Relaxed structures from a DFT study of these cases:
- an O vacancy with added F near the interface of amorphous Al2O3 on amorphous InGaZnO4
- an O vacancy near the interface of amorphous Al2O3 on amorphous InGaZnO4

They can include metastable forms and reference structures, such as a clean host or a free molecule. Learned potentials proposed many of the starting structures, and made any amorphous part.

A periodic cell (Al52FGa20In20O157Zn20, charge +1), relaxed in r2SCAN:
270
Lattice="11 0 0 0 11 0 0 0 25.6374" pbc="T T T"
O 7.575 9.476 0.245
O 0.287 9.916 0.242
Ga 8.303 3.744 0.314
In 2.58 3.959 0.493
Zn 6.952 0.252 0.697
Zn 3.56 0.555 0.7
O 5.707 7.179 0.66
Ga 5.702 5.298 1.077
O 8.967 5.328 1.088
In 3.585 7.513 1.098
In 9.419 9.095 1.062
O 5.86 3.238 1.178
In 10.947 6.145 1.174
O 1.397 7.719 1.155
O 3.848 5.383 1.341
O 9.097 2.668 1.618
Zn 0.004 2.905 1.648
O 3.348 9.829 1.617
O 0.417 0.977 1.747
O 3.101 2.223 1.655
Zn 1.471 9.653 1.841
O 0.93 4.495 2.198
O 5.833 0.307 2.375
O 8.79 10.613 2.471
Ga 5.797 2.141 2.583
O 9.649 7.548 2.55
O 6.407 5.574 2.868
Zn 8.452 5.82 2.939
Ga 10.362 0.326 3.086
O 4.309 7.714 3.102
Ga 2.854 2.059 3.449
Zn 8.861 2.906 3.51
O 0.398 9.749 3.494
In 4.279 9.907 3.501
O 7.16 2.132 3.837
O 1.063 6.74 3.754
O 4.604 2.726 3.904
Zn 4.983 4.734 3.965
Ga 1.348 4.898 3.987
Ga 10.74 8.003 3.981
In 7.373 10.952 4.134
O 2.938 0.411 4.203
O 9.368 4.58 4.26
Zn 2.886 7.15 4.293
In 6.053 7.352 4.282
O 1.632 3.036 4.359
O 10.103 1.492 4.489
O 6.027 9.417 4.492
O 3.213 5.217 4.603
O 7.939 6.936 5.016
Zn 1.599 10.235 5.011
O 2.963 8.883 5.119
Ga 5.745 2.478 5.497
O 6.182 4.292 5.535
O 8.752 10.102 5.494
Zn 0.139 2.967 5.647
O 10.663 8.177 5.786
O 0.86 4.927 5.933
O 6.608 0.948 5.957
In 8.295 5.031 5.958
O 5.063 6.874 6.117
In 2.807 4.107 6.43
In 9.762 0.581 6.488
O 4.177 2.405 6.615
In 8.663 8.281 6.591
Zn 0.297 6.57 6.724
O 0.82 10.801 6.7
In 3.9 8.357 6.913
Zn 2.768 0.974 7.044
O 9.746 2.664 7.039
O 1.524 2.537 7.151
Zn 5.677 5.438 7.33
O 4.157 10.465 7.299
O 9.412 6.349 7.39
O 1.768 7.728 7.564
In 6.374 10.868 7.67
O 7.443 4.464 7.792
O 7.037 8.859 7.807
Ga 0.794 9.316 7.814
O 4.047 4.566 8.097
O 8.434 0.475 8.165
In 8.096 2.606 8.531
O 10.087 9.126 8.549
Ga 4.431 2.735 8.562
O 6.09 1.914 8.678
In 0.248 3.057 8.75
Zn 8.548 5.554 9.005
O 4.19 8.384 9.041
O 3.32 1.219 9.146
O 5.926 6.168 9.23
Ga 3.881 10.292 9.192
O 1.946 9.803 9.283
Zn 2.288 7.74 9.534
O 10.938 1.165 9.559
O 9.478 3.875 9.642
In 6.295 8.191 9.653
O 1.817 3.925 9.831
O 5.694 10.426 9.821
Ga 9.919 7.979 10.028
In 9.336 10.996 10.015
Zn 1.616 0.506 10.099
Ga 4.635 5.293 10.18
O 0.454 7.037 10.182
O 8.297 7.093 10.208
O 4.526 3.429 10.415
Zn 6.135 1.295 10.576
O 8.083 1.598 10.616
O 3.133 6.402 10.704
Ga 2.853 2.94 11.09
In 1.175 5.44 11.23
O 9.74 9.391 11.265
O 2.169 1.35 11.71
In 9.293 2.913 11.727
O 3.343 9.307 11.832
O 0.219 3.588 11.891
O 5.377 5.891 11.927
Zn 7.484 6.258 11.921
Ga 4.21 7.485 11.939
O 5.871 8.465 11.942
O 5.223 1.186 12.237
O 8.213 4.561 12.422
Zn 4.973 10.298 12.363
O 2.744 4.101 12.579
O 10.11 1.117 12.754
Ga 9.769 8.855 13.04
Ga 0.929 1.108 13.055
O 8.256 7.715 13.164
O 0.518 8.177 13.347
Ga 2.26 9.025 13.331
Al 1.123 3.885 13.36
Zn 4.324 4.936 13.392
O 0.674 5.537 13.438
O 3.284 7.263 13.488
Ga 5.917 2.004 13.688
O 7.781 2.219 13.823
Ga 6.663 8.416 13.762
O 5.824 3.822 13.907
O 1.479 10.64 13.945
Al 7.657 4.067 14.018
O 6.226 10.172 14.059
O 1.084 2.467 14.289
Al 0.616 6.837 14.547
O 9.488 9.88 14.519
In 9.26 0.997 14.763
F 9.328 3.868 14.924
O 7.429 5.551 15.02
O 3.08 9.156 15.093
O 5.733 7.586 15.221
Al 3.623 7.447 15.326
O 5.301 1.434 15.373
O 4.126 5.652 15.356
O 10.172 7.143 15.492
O 1.933 6.678 15.671
Al 1.937 10.363 15.708
Al 6.155 10.901 15.673
O 3.034 3.375 15.833
Al 5.817 5.684 15.861
Al 8.622 6.436 16.046
Al 9.84 8.897 15.96
Al 1.338 2.479 16.098
O 7.811 0.242 16.212
Al 2.451 5.019 16.166
O 2.196 0.96 16.312
O 10.488 1.877 16.29
O 8.213 8.205 16.346
Al 4.567 2.73 16.425
O 0.676 4.216 16.386
O 0.425 9.602 16.397
Al 9.855 3.543 16.711
O 5.747 4.062 16.76
O 5.507 9.717 16.793
Al 6.537 8.214 16.934
O 8.078 2.739 17.217
O 8.908 5.087 17.178
O 3.927 7.625 17.284
O 6.654 6.384 17.361
Al 7.285 4.236 17.628
O 2.695 10.108 17.667
Al 7.907 1.09 17.773
O 4.267 1.894 17.932
O 2.583 5.193 17.911
Al 4.172 9.27 17.855
O 1.494 2.494 18.115
Al 0.939 9.53 18.125
Al 2.603 1.002 18.165
Al 2.749 6.855 18.39
O 10.26 3.431 18.548
Al 1.12 4.282 18.536
O 6.48 0.499 18.642
O 1.368 7.894 18.574
O 10.194 9.043 18.649
O 6.769 8.487 18.709
O 9.339 0.765 18.757
Al 10.888 1.76 18.812
O 0.865 0.157 18.886
O 0.079 5.7 18.861
Al 7.2 6.763 19.146
O 7.46 4.684 19.328
Al 9.438 4.995 19.254
Al 10.684 7.383 19.303
O 8.928 6.781 19.357
Al 5.104 1.467 19.479
O 4.552 9.3 19.631
Al 9.479 10.264 19.699
Al 6.382 9.938 19.802
O 3.334 0.822 19.894
O 3.463 6.731 19.992
O 1.845 4.232 20.32
O 5.947 6.354 20.337
O 0.441 1.866 20.545
O 5.976 2.761 20.457
O 7.983 10.171 20.536
Al 0.981 0.142 20.779
Al 6.144 4.587 20.786
Al 4.854 7.728 20.774
O 5.564 0.31 20.886
O 2.059 9.702 20.864
O 9.774 4.669 20.977
O 0.114 7.415 21.023
Al 3.757 10.41 20.977
Al 2.938 5.434 21.057
O 10.431 10.352 21.135
Al 1.318 3.005 21.486
O 6.217 8.739 21.463
O 4.373 4.539 21.628
Al 6.592 1.625 21.825
Al 1.665 8.129 21.797
Al 0.072 5.741 21.85
O 3.632 8.261 22.027
O 1.853 6.256 22.183
Al 7.589 9.593 22.16
O 8.256 2.318 22.26
O 7.179 4.837 22.3
Al 8.851 4.164 22.407
O 2.699 2.429 22.501
O 1.022 0.397 22.588
O 0.48 3.98 22.66
O 3.877 10.916 22.783
Al 4.146 3.349 22.921
Al 10.605 10.209 22.917
O 6.986 0.084 23.025
O 9.055 9.057 23.024
O 5.611 2.376 23.136
O 9.799 5.912 23.127
Al 2.484 0.84 23.333
O 0.756 8.805 23.295
O 5.026 6.428 23.592
Al 6.58 5.75 23.707
Al 4.155 7.902 23.653
Al 9.289 7.44 23.787
Al 5.354 10.821 23.77
Al 8.703 1.704 23.881
O 9.999 0.522 24.211
O 9.317 3.523 24.205
O 7.584 7.149 24.206
Al 0.098 3.948 24.343
O 5.373 9.113 24.267
O 4.065 3.475 24.689
O 2.841 8.045 24.789
O 2.162 0.551 24.998
Al 5.722 2.646 25.026
Al 1.054 8.38 25.032
O 6.698 4.596 25.091
O 7.509 1.948 25.196
O 1 5.161 25.227
Al 6.573 8.214 25.215
O 5.207 0.809 25.254
O 10.267 7.659 25.259
O 0.589 2.589 25.356
Al 0.449 0.754 25.512

A periodic cell (Al52FGa20In20O157Zn20, charge +1), relaxed in r2SCAN:
270
Lattice="11 0 0 0 11 0 0 0 25.6374" pbc="T T T"
O 7.594 9.485 0.242
Ga 8.303 3.74 0.335
O 0.288 9.92 0.251
In 2.585 3.955 0.518
Zn 6.944 0.249 0.704
Zn 3.569 0.545 0.7
O 5.719 7.183 0.661
Ga 5.709 5.301 1.093
O 8.987 5.32 1.089
In 3.595 7.518 1.094
O 1.408 7.722 1.14
In 9.428 9.095 1.084
O 5.883 3.227 1.194
In 10.965 6.143 1.17
O 3.855 5.389 1.34
O 9.085 2.656 1.637
O 3.363 9.814 1.609
O 3.108 2.207 1.656
Zn 10.991 2.893 1.667
O 0.411 0.969 1.769
Zn 1.485 9.649 1.845
O 0.944 4.473 2.187
O 5.831 0.295 2.363
O 9.671 7.528 2.541
O 8.814 10.58 2.531
Ga 5.819 2.121 2.599
O 6.418 5.56 2.879
Zn 8.467 5.797 2.947
Ga 10.386 0.308 3.136
O 4.339 7.706 3.101
Ga 2.873 2.035 3.453
Zn 8.873 2.858 3.546
O 0.422 9.724 3.497
In 4.312 9.893 3.495
O 1.093 6.711 3.716
O 7.167 2.087 3.866
O 4.619 2.7 3.914
Zn 5.005 4.713 3.991
Ga 1.355 4.867 3.983
Ga 10.771 7.969 3.969
O 2.956 0.381 4.197
In 7.424 10.942 4.215
O 9.36 4.553 4.26
Zn 2.911 7.124 4.286
In 6.077 7.345 4.299
O 1.638 3.002 4.355
O 10.1 1.455 4.547
O 6.06 9.414 4.492
O 3.221 5.188 4.598
O 7.961 6.925 5.026
Zn 1.624 10.197 5.012
O 2.993 8.853 5.12
Ga 5.743 2.443 5.532
O 6.185 4.256 5.555
O 8.778 10.11 5.607
Zn 0.133 2.904 5.652
O 10.694 8.133 5.765
O 0.849 4.886 5.906
O 6.655 0.954 6.037
In 8.292 5.009 5.962
O 5.079 6.821 6.117
In 2.798 4.071 6.414
O 4.155 2.374 6.61
In 8.708 8.255 6.635
In 9.786 0.533 6.677
Zn 0.308 6.527 6.718
O 0.872 10.769 6.711
In 3.93 8.312 6.918
Zn 2.77 0.92 7.029
O 9.727 2.635 7.079
O 1.513 2.526 7.17
O 4.206 10.402 7.31
Zn 5.664 5.387 7.356
O 9.429 6.289 7.377
O 1.804 7.655 7.547
In 6.399 10.846 7.741
O 7.44 4.449 7.806
O 7.017 8.82 7.8
Ga 0.822 9.243 7.781
O 4.005 4.525 8.121
O 8.43 0.447 8.363
O 10.098 9.002 8.414
In 8.059 2.595 8.561
Ga 4.349 2.696 8.593
O 6.034 1.925 8.704
In 0.229 3.073 8.749
Zn 8.55 5.55 9.004
O 3.296 1.145 9.066
O 4.188 8.321 9.056
Ga 3.867 10.221 9.201
O 5.894 6.107 9.259
O 1.935 9.745 9.272
O 10.906 1.137 9.473
Zn 2.251 7.663 9.532
In 6.29 8.143 9.634
O 9.477 3.891 9.665
O 1.703 3.948 9.939
O 5.657 10.407 9.886
Zn 1.61 0.518 9.974
Ga 9.903 7.999 9.968
Ga 4.569 5.253 10.184
O 0.41 7.016 10.193
O 8.274 7.101 10.184
In 9.324 0.192 10.361
O 4.396 3.395 10.473
Zn 6.028 1.361 10.587
O 7.965 1.758 10.688
O 3.088 6.363 10.732
Ga 2.72 3.02 11.243
O 9.708 9.369 11.241
In 1.073 5.44 11.349
O 2.151 1.327 11.615
In 9.25 3.042 11.725
O 3.377 9.293 11.773
O 5.329 5.847 11.941
Zn 7.431 6.312 11.897
Ga 4.198 7.452 11.921
O 5.896 8.398 11.957
O 0.157 3.56 12.108
O 5.209 1.157 12.275
Zn 5.029 10.26 12.266
O 8.156 4.638 12.445
O 10.047 0.986 12.531
O 2.605 4.126 12.761
Ga 0.879 1.082 12.901
Ga 9.786 8.839 13.02
O 8.277 7.706 13.191
Ga 2.291 9.051 13.28
Zn 4.295 4.865 13.375
O 0.506 5.652 13.369
O 0.533 8.232 13.358
O 3.272 7.318 13.478
Ga 5.944 1.969 13.696
Al 0.915 3.964 13.713
O 7.818 2.235 13.809
Ga 6.68 8.409 13.769
O 5.812 3.785 13.928
O 1.478 10.648 13.859
Al 7.611 4.092 14.013
O 6.282 10.17 14.048
O 0.989 2.287 14.225
Al 0.632 6.884 14.547
O 9.492 9.89 14.498
In 9.297 0.984 14.692
F 9.273 3.878 14.948
O 7.411 5.568 15.029
O 3.11 9.218 15.075
O 5.736 7.597 15.237
O 4.13 5.676 15.307
Al 3.625 7.497 15.299
O 5.366 1.418 15.396
O 10.196 7.176 15.52
O 0.868 4.279 15.633
Al 1.913 10.397 15.614
O 1.967 6.742 15.652
Al 6.201 10.88 15.664
O 3.118 3.334 15.8
Al 5.8 5.717 15.854
Al 1.384 2.491 15.98
Al 2.514 5.018 16.032
Al 8.643 6.452 16.009
Al 9.838 8.923 15.957
O 7.852 0.261 16.208
O 2.175 0.957 16.301
O 10.455 1.934 16.291
O 8.208 8.209 16.339
Al 4.618 2.716 16.419
O 0.428 9.644 16.368
Al 9.627 3.461 16.726
O 5.721 4.1 16.766
O 5.532 9.72 16.797
Al 6.539 8.21 16.944
O 8.896 5.103 17.164
O 7.986 2.775 17.261
O 3.937 7.634 17.27
O 6.642 6.374 17.389
Al 7.227 4.332 17.652
O 2.712 10.135 17.691
Al 7.886 1.095 17.772
O 2.488 5.189 17.807
Al 4.175 9.283 17.838
O 4.271 1.902 17.93
O 1.48 2.592 18.002
Al 2.603 1.027 18.127
Al 0.962 9.566 18.089
Al 2.725 6.848 18.326
O 10.271 3.478 18.467
O 1.362 7.914 18.533
O 6.471 0.507 18.641
O 10.21 9.086 18.634
O 9.336 0.808 18.74
Al 10.894 1.792 18.732
Al 1.186 4.291 18.679
O 6.778 8.496 18.715
O 0.875 0.214 18.832
O 0.115 5.703 18.892
Al 9.45 5.024 19.243
Al 7.214 6.787 19.169
O 8.953 6.806 19.328
Al 10.704 7.416 19.287
O 7.477 4.723 19.351
Al 5.099 1.494 19.48
O 4.552 9.32 19.622
Al 9.483 10.303 19.684
Al 6.38 9.953 19.801
O 3.304 0.873 19.895
O 3.458 6.714 19.934
O 5.95 6.375 20.349
O 1.912 4.221 20.354
O 0.468 1.929 20.47
O 5.983 2.787 20.454
O 7.989 10.197 20.523
Al 1.004 0.194 20.735
Al 4.846 7.751 20.742
Al 6.152 4.611 20.81
O 2.065 9.733 20.847
O 5.548 0.337 20.876
O 9.788 4.679 20.961
O 0.119 7.45 21.012
Al 3.757 10.454 20.955
Al 2.967 5.47 21.079
O 10.45 10.406 21.107
O 6.214 8.767 21.443
Al 1.329 2.994 21.517
O 4.391 4.567 21.65
Al 6.597 1.645 21.83
Al 0.068 5.77 21.845
Al 1.667 8.162 21.79
O 3.625 8.232 22.01
Al 7.593 9.61 22.147
O 1.841 6.272 22.172
O 8.267 2.333 22.259
O 7.194 4.854 22.311
Al 8.87 4.184 22.41
O 1.031 0.475 22.541
O 2.72 2.454 22.526
O 0.469 3.984 22.66
O 3.875 10.916 22.772
Al 4.162 3.377 22.947
Al 10.619 10.252 22.891
O 6.977 0.095 23.006
O 9.068 9.078 22.996
O 5.623 2.4 23.14
O 9.789 5.938 23.102
Al 2.492 0.851 23.334
O 0.775 8.86 23.283
O 5.033 6.427 23.602
Al 4.16 7.901 23.644
Al 6.591 5.758 23.726
Al 9.29 7.465 23.78
Al 5.354 10.821 23.762
Al 8.721 1.727 23.884
O 10.017 0.536 24.194
O 9.326 3.537 24.209
O 7.59 7.167 24.204
O 5.381 9.114 24.256
Al 0.111 3.937 24.354
O 4.078 3.481 24.711
O 2.845 8.052 24.774
O 2.16 0.54 24.992
Al 5.732 2.647 25.039
Al 1.059 8.399 25.026
O 6.706 4.601 25.106
O 5.209 0.811 25.241
O 7.519 1.948 25.193
O 1.013 5.155 25.222
O 10.28 7.671 25.242
Al 6.58 8.225 25.22
O 0.589 2.58 25.369
Al 0.454 0.751 25.531

A periodic cell (Al52FGa20In20O157Zn20, net moment 1 μB), relaxed in r2SCAN:
270
Lattice="11 0 0 0 11 0 0 0 25.6374" pbc="T T T"
O 7.594 9.489 0.205
O 0.299 9.922 0.226
Ga 8.303 3.765 0.326
In 2.581 3.955 0.503
O 5.708 7.181 0.635
Zn 7.009 0.265 0.733
Zn 3.585 0.545 0.709
Ga 5.701 5.299 1.08
O 8.973 5.346 1.087
In 3.586 7.521 1.087
O 1.403 7.728 1.131
In 9.428 9.098 1.052
O 5.871 3.236 1.171
In 10.959 6.154 1.193
O 3.847 5.392 1.311
O 3.102 2.213 1.647
O 9.098 2.674 1.605
O 3.349 9.811 1.597
O 0.412 0.973 1.74
Zn 0.001 2.898 1.658
Zn 1.47 9.652 1.85
O 0.947 4.48 2.174
O 5.813 0.303 2.346
O 8.769 10.64 2.416
O 9.64 7.559 2.531
Ga 5.785 2.135 2.579
O 6.395 5.559 2.857
Zn 8.442 5.834 2.955
Ga 10.347 0.317 3.078
O 4.292 7.699 3.093
Ga 2.835 2.042 3.445
Zn 8.849 2.898 3.51
O 0.378 9.741 3.485
In 4.259 9.885 3.503
O 1.034 6.726 3.694
O 7.156 2.112 3.815
O 4.585 2.707 3.893
Zn 4.974 4.721 3.974
Ga 1.324 4.883 3.978
Ga 10.72 7.994 3.982
In 7.358 10.942 4.126
O 2.897 0.377 4.161
O 9.367 4.574 4.244
O 1.603 3.016 4.344
Zn 2.857 7.131 4.273
In 6.03 7.333 4.298
O 10.087 1.486 4.47
O 6.018 9.4 4.462
O 3.19 5.203 4.574
O 7.934 6.909 4.987
Zn 1.578 10.211 5.029
O 2.935 8.851 5.119
O 8.759 10.075 5.446
Ga 5.702 2.455 5.505
O 6.162 4.261 5.526
Zn 0.112 2.968 5.65
O 10.654 8.152 5.783
O 6.558 0.914 5.93
O 0.837 4.927 5.902
In 8.281 5.001 5.955
O 5.043 6.84 6.125
In 2.779 4.1 6.415
In 9.744 0.566 6.466
O 4.126 2.38 6.595
In 8.645 8.261 6.58
Zn 0.268 6.548 6.747
O 0.808 10.781 6.723
In 3.856 8.309 6.93
O 9.704 2.659 7.016
Zn 2.721 0.954 7.064
O 1.484 2.547 7.161
O 4.123 10.42 7.303
Zn 5.644 5.407 7.356
O 9.385 6.327 7.387
O 1.729 7.693 7.604
In 6.314 10.851 7.661
O 7.408 4.448 7.786
O 7.007 8.849 7.781
Ga 0.783 9.302 7.859
O 8.398 0.446 8.126
O 3.991 4.544 8.086
In 8.057 2.576 8.498
O 6.041 1.893 8.643
Ga 4.372 2.721 8.56
O 10.084 9.078 8.603
In 0.214 3.07 8.758
Zn 8.508 5.541 9.008
O 4.164 8.345 9.047
O 3.276 1.191 9.102
Ga 3.83 10.246 9.206
O 5.92 6.128 9.259
O 1.913 9.785 9.329
O 10.867 1.194 9.63
O 9.42 3.845 9.633
Zn 2.233 7.641 9.572
In 6.28 8.169 9.624
O 5.629 10.415 9.863
O 1.669 3.893 9.987
In 9.297 10.926 9.968
Zn 1.583 0.544 10.068
Ga 9.962 7.922 10.099
O 8.295 7.09 10.212
Ga 4.643 5.277 10.257
O 4.506 3.404 10.403
O 0.467 6.952 10.355
Zn 6.076 1.322 10.551
O 8.03 1.536 10.597
O 3.167 6.403 10.742
Ga 2.834 2.994 11.184
O 9.747 9.371 11.296
In 1.195 5.355 11.529
In 9.229 2.88 11.641
O 2.157 1.37 11.686
O 3.371 9.324 11.813
Zn 7.478 6.293 11.89
Ga 4.212 7.492 11.947
O 5.402 5.91 11.977
O 5.892 8.466 11.974
O 10.96 3.704 12.249
O 5.224 1.19 12.253
O 8.08 4.529 12.336
Zn 5.036 10.297 12.255
O 2.753 4.218 12.537
O 10.084 1.111 12.785
Ga 0.921 1.222 13.021
Ga 9.786 8.881 13.068
O 8.29 7.698 13.224
Ga 2.296 9.11 13.31
Zn 4.263 4.939 13.378
O 0.553 8.276 13.415
O 3.28 7.326 13.511
O 0.633 5.638 13.61
Ga 5.886 1.98 13.718
Ga 6.687 8.433 13.757
O 7.749 2.269 13.914
O 5.731 3.805 13.938
Al 7.515 4.083 13.909
O 1.515 10.729 13.918
Al 0.247 3.997 13.99
O 6.28 10.188 14.075
O 1.079 2.494 14.296
Al 0.67 6.987 14.638
O 9.481 9.889 14.56
F 9.538 3.909 14.74
In 9.263 0.991 14.752
O 7.454 5.498 15.014
O 3.104 9.213 15.111
O 5.752 7.576 15.23
Al 3.647 7.493 15.323
O 5.309 1.422 15.415
O 4.118 5.676 15.356
O 10.206 7.208 15.577
Al 1.931 10.414 15.654
Al 6.188 10.9 15.684
Al 5.814 5.676 15.833
O 1.976 6.763 15.757
O 3.062 3.382 15.87
O 0.648 4.244 16.029
Al 8.636 6.47 16.007
Al 9.831 8.945 16.021
Al 1.402 2.49 16.061
Al 2.462 5.04 16.094
O 7.837 0.264 16.235
O 2.223 0.969 16.335
O 10.498 1.901 16.319
O 8.196 8.219 16.347
Al 4.588 2.738 16.439
O 0.447 9.65 16.393
Al 9.866 3.545 16.734
O 5.758 4.072 16.764
O 5.53 9.724 16.803
Al 6.523 8.2 16.927
O 8.96 5.104 17.115
O 8.112 2.786 17.205
O 6.691 6.354 17.347
O 3.975 7.638 17.3
Al 7.309 4.301 17.592
O 2.724 10.135 17.718
Al 7.921 1.133 17.773
O 2.522 5.192 17.866
Al 4.19 9.287 17.857
O 4.28 1.918 17.956
O 1.508 2.564 18.073
Al 0.979 9.565 18.11
Al 2.625 1.025 18.169
Al 2.747 6.859 18.346
O 10.311 3.48 18.53
O 6.5 0.526 18.64
O 1.378 7.917 18.561
O 10.209 9.08 18.621
Al 1.188 4.291 18.685
O 6.769 8.476 18.703
O 9.351 0.811 18.763
Al 10.908 1.785 18.772
O 0.88 0.201 18.866
O 0.123 5.71 18.904
Al 7.225 6.766 19.137
O 7.51 4.705 19.308
Al 9.464 5.019 19.263
O 8.96 6.801 19.325
Al 10.711 7.412 19.292
Al 5.124 1.488 19.488
O 4.571 9.32 19.632
Al 9.498 10.299 19.687
Al 6.397 9.946 19.792
O 3.332 0.858 19.915
O 3.476 6.722 19.955
O 5.965 6.354 20.321
O 1.909 4.226 20.369
O 0.472 1.913 20.511
O 6.009 2.779 20.455
O 8.003 10.175 20.517
Al 4.872 7.738 20.748
Al 1.01 0.182 20.76
Al 6.168 4.597 20.789
O 2.072 9.726 20.85
O 5.578 0.325 20.876
O 9.797 4.679 20.976
O 0.123 7.448 21.017
Al 3.772 10.431 20.973
Al 2.978 5.467 21.081
O 10.456 10.393 21.117
O 6.237 8.744 21.442
Al 1.338 2.999 21.527
O 4.402 4.551 21.632
Al 6.614 1.634 21.832
Al 1.676 8.161 21.791
Al 0.082 5.769 21.854
O 3.645 8.26 22.003
Al 7.604 9.602 22.147
O 1.859 6.281 22.174
O 8.278 2.33 22.259
O 7.201 4.853 22.294
Al 8.874 4.185 22.416
O 2.728 2.445 22.52
O 1.045 0.449 22.563
O 0.491 3.999 22.668
O 3.894 10.92 22.775
Al 4.172 3.367 22.934
Al 10.624 10.241 22.904
O 6.991 0.087 23.004
O 9.076 9.073 22.998
O 5.633 2.391 23.131
O 9.795 5.936 23.106
Al 2.509 0.848 23.339
O 0.779 8.846 23.28
O 5.034 6.428 23.553
Al 4.164 7.904 23.637
Al 6.589 5.759 23.707
Al 9.291 7.461 23.78
Al 5.37 10.823 23.773
Al 8.731 1.732 23.887
O 10.022 0.539 24.19
O 9.332 3.544 24.201
O 7.587 7.166 24.187
O 5.382 9.111 24.246
Al 0.113 3.954 24.357
O 4.082 3.482 24.694
O 2.846 8.043 24.761
O 2.179 0.549 24.995
Al 5.735 2.641 25.032
Al 1.062 8.392 25.023
O 6.709 4.605 25.084
O 5.218 0.815 25.242
O 7.524 1.952 25.186
O 1.005 5.175 25.224
O 10.281 7.67 25.236
Al 6.58 8.226 25.21
O 0.603 2.589 25.35
Al 0.47 0.756 25.519
